Relaxed structures: P4mm BaTiO3(110) on R-3m B(11-20)

3 cells of BaTiO3(110) on 2 of B(11-20), with [1-1-1] along [2-201]; the film is strained by +3.3% and +0.5% in the plane and −0.4% along its normal. The learned potential PET-MAD placed the film on the substrate, for up to three pairs of terminations. DFT then relaxed up to 6 Å on each side of the interface, with the rest of the substrate held and the rest of the film rigid, and the same atoms of each slab alone.

The strained slab of P4mm BaTiO3(110) alone (21 Ba, 63 O and 21 Ti atoms), relaxed in r2SCAN+rVV10:
105
Lattice="0.2787 7.0191 0 -10.0747 0 0 0 0 33.6" pbc="T T F"
O -1.717 0.546 7.277
O -8.352 2.905 7.274
O -4.878 5.225 7.277
Ba -9.343 0.501 8.247
Ba -5.91 2.857 8.245
Ba -2.449 5.185 8.25
O -4.218 0.64 8.48
Ti -2.527 1.435 8.543
O -0.775 2.966 8.488
O -7.369 5.335 8.482
Ti -5.685 6.125 8.542
Ti -9.171 3.772 8.551
O -6.798 0.683 9.684
O -3.353 3.014 9.682
O 0.104 5.353 9.668
O -1.764 0.552 9.945
O -8.389 2.896 9.945
O -4.925 5.239 9.947
Ba -4.29 0.427 11.239
O -9.168 0.53 11.174
Ti -7.654 1.525 11.189
Ba -0.841 2.762 11.242
O -5.718 2.875 11.179
Ti -4.204 3.864 11.187
Ba -7.462 5.111 11.232
O -2.259 5.209 11.177
Ti -0.751 6.204 11.191
O -6.711 0.443 12.567
O -1.647 0.461 12.623
O -8.274 2.805 12.625
O -3.257 2.78 12.568
O -4.819 5.147 12.627
O 0.195 5.121 12.563
Ba -9.312 0.404 13.989
O -4.089 0.478 13.99
Ti -2.645 1.577 13.987
Ba -5.861 2.744 13.989
O -0.638 2.818 13.99
Ti -9.269 3.917 13.987
Ba -2.41 5.084 13.989
O -7.261 5.157 13.99
Ti -5.818 6.257 13.987
O -6.666 0.409 15.378
O -1.628 0.409 15.404
O -8.252 2.748 15.404
O -3.215 2.749 15.378
O -9.838 5.089 15.378
O -4.8 5.088 15.404
Ba -4.275 0.404 16.789
O -9.126 0.478 16.79
Ti -7.683 1.577 16.787
Ba -0.824 2.744 16.789
O -5.675 2.818 16.79
Ti -4.232 3.917 16.787
Ba -7.447 5.084 16.789
O -2.224 5.157 16.79
Ti -0.78 6.257 16.787
O -6.665 0.409 18.204
O -1.629 0.409 18.178
O -8.252 2.749 18.178
O -3.214 2.748 18.204
O -9.838 5.088 18.204
O -4.801 5.089 18.178
Ba -9.312 0.404 19.589
O -4.089 0.478 19.59
Ti -2.645 1.577 19.587
Ba -5.861 2.744 19.589
O -0.638 2.818 19.59
Ti -9.269 3.917 19.587
Ba -2.41 5.084 19.589
O -7.261 5.157 19.59
Ti -5.818 6.257 19.587
O -6.666 0.409 20.978
O -1.628 0.409 21.004
O -8.252 2.748 21.004
O -3.215 2.749 20.978
O -9.838 5.089 20.978
O -4.8 5.088 21.004
Ba -4.267 0.39 22.358
O -9.129 0.478 22.401
Ti -7.634 1.495 22.401
Ba -0.816 2.729 22.358
O -5.677 2.818 22.401
Ti -4.183 3.834 22.401
Ba -7.44 5.069 22.358
O -2.226 5.158 22.401
Ti -0.732 6.174 22.401
O -1.721 0.499 23.661
O -8.344 2.839 23.661
O -4.893 5.179 23.661
O -6.757 0.62 23.901
O -3.306 2.96 23.901
O 0.146 5.3 23.901
O -4.184 0.594 25.12
Ti -2.501 1.389 25.052
O -0.732 2.934 25.12
Ti -9.125 3.729 25.052
O -7.356 5.273 25.12
Ti -5.674 6.068 25.052
Ba -9.322 0.454 25.348
Ba -5.871 2.794 25.348
Ba -2.42 5.134 25.348
O -1.69 0.518 26.334
O -8.313 2.858 26.334
O -4.862 5.198 26.334
